Relaxed structures from a DFT study of the aqueous oxidation of the Ge-Si bond of Ge(OSiH3)(SiH3)2-SiH3 (a cluster model of SiGe under its native oxide) by H2O2; 3 further explicit waters, multistep oxidation

They can include metastable forms and fragments. Learned potentials proposed many of the starting structures.

The reactants' complex (1 Ge, 20 H, 6 O and 4 Si atoms, singlet), relaxed in B3LYP-D4 in a continuum of water:
31
pbc="F F F"
Si -1.008 -0.164 2.171
O -0.143 0.04 0.768
Ge 1.363 1.125 0.476
Si 3.041 0.237 1.951
Si 0.619 3.353 0.985
Si 1.908 0.822 -1.845
O -1.127 -1.428 -3.043
O -1.533 -2.56 -2.245
O -3.751 -1.62 -0.803
O 0.316 -2.506 -0.329
O -2.002 0.491 -1.348
H -0.123 -0.679 3.245
H -2.086 -1.138 1.885
H -1.589 1.131 2.603
H 3.126 -1.232 1.752
H 4.343 0.865 1.616
H 2.7 0.527 3.366
H 0.375 3.501 2.442
H -0.636 3.627 0.241
H 1.673 4.308 0.56
H 3.123 1.634 -2.109
H 2.193 -0.608 -2.119
H 0.796 1.292 -2.705
H -1.426 -0.653 -2.487
H -0.811 -2.609 -1.551
H -3.636 -1.874 0.125
H -3.026 -2.083 -1.281
H 0.197 -1.603 0.04
H 1.222 -2.518 -0.672
H -1.346 0.396 -0.626
H -2.752 -0.076 -1.061

The products' complex (1 Ge, 20 H, 6 O and 4 Si atoms, singlet), relaxed in B3LYP-D4 in a continuum of water:
31
pbc="F F F"
Si 1.734 -0.954 2.283
O 1.54 -0.322 0.77
Ge 1.132 -0.993 -0.882
Si 2.304 0.391 -2.458
Si 1.309 -3.4 -0.819
Si -1.995 -1.173 -0.304
O -0.64 -0.555 -1.025
O -3.161 2.656 0.156
O -0.943 2.241 -1.481
O -1.576 1.913 2.286
O 0.682 2.38 0.794
H 0.636 -0.481 3.16
H 1.706 -2.438 2.216
H 3.035 -0.507 2.836
H 2.199 1.803 -2.025
H 3.72 -0.047 -2.472
H 1.693 0.202 -3.795
H 0.314 -3.938 0.138
H 1.032 -3.9 -2.187
H 2.685 -3.761 -0.402
H -3.142 -0.325 -0.702
H -2.222 -2.57 -0.75
H -1.846 -1.163 1.173
H -0.718 2.068 1.813
H -3.81 1.961 -0.033
H -0.876 1.264 -1.453
H -1.778 2.433 -0.993
H -2.685 2.346 0.966
H -1.594 0.958 2.455
H 1.078 1.484 0.787
H 0.186 2.425 -0.057

An intermediate (1 Ge, 20 H, 6 O and 4 Si atoms, singlet), relaxed in B3LYP-D4 in a continuum of water:
31
pbc="F F F"
Si 2.971 0.154 -0.733
O 1.346 0.117 -0.482
Ge 0.164 -1.428 -0.148
Si -0.082 -2.101 -2.478
Si 1.791 -3.126 0.523
Si -1.557 -0.297 1.788
O -2.571 0.363 3.079
O -2.424 1.812 3.119
O -2.125 1.358 -2.161
O -0.032 2.177 -0.862
O -0.803 3.316 1.325
H 3.348 -0.577 -1.97
H 3.387 1.574 -0.862
H 3.692 -0.466 0.409
H -0.923 -1.13 -3.245
H 1.189 -2.228 -3.251
H -0.782 -3.416 -2.581
H 1.063 -4.429 0.573
H 2.977 -3.337 -0.361
H 2.332 -2.894 1.895
H -1.99 -1.681 2.079
H -2.135 0.403 0.623
H -0.231 0.181 2.246
H -0.861 1.866 -1.363
H -1.999 1.952 3.985
H -1.845 0.634 -2.748
H -2.731 0.938 -1.529
H 0.556 1.33 -0.677
H -0.33 2.591 0.022
H -1.356 2.764 1.92
H -0.041 3.582 1.864

An intermediate (1 Ge, 20 H, 6 O and 4 Si atoms, singlet), relaxed in B3LYP-D4 in a continuum of water:
31
pbc="F F F"
Si 2.144 -1.047 2.593
O 0.928 -0.544 1.609
Ge 0.554 -1.002 -0.283
Si 2.32 0.366 -1.272
Si 1.763 -3.119 -0.468
Si -2.358 1.085 -3.134
O -2.234 1.228 -1.445
O -2.503 -0.076 -0.866
O -3.075 0.413 1.831
O -0.671 1.281 2.224
O -0.568 2.794 0.145
H 3.475 -0.667 2.05
H 1.963 -0.408 3.923
H 2.116 -2.524 2.756
H 2.321 0.205 -2.758
H 2.068 1.822 -1.026
H 3.729 0.134 -0.828
H 3.188 -3.151 -0.02
H 1.088 -4.249 0.238
H 1.772 -3.482 -1.918
H -2.087 2.468 -3.581
H -1.345 0.127 -3.625
H -3.722 0.637 -3.487
H -0.588 1.932 1.437
H -1.564 -0.435 -0.686
H -3.294 -0.428 2.263
H -3.01 0.204 0.871
H -0.001 0.501 2.013
H -1.616 0.902 2.151
H 0.326 2.773 -0.235
H -1.118 2.261 -0.473
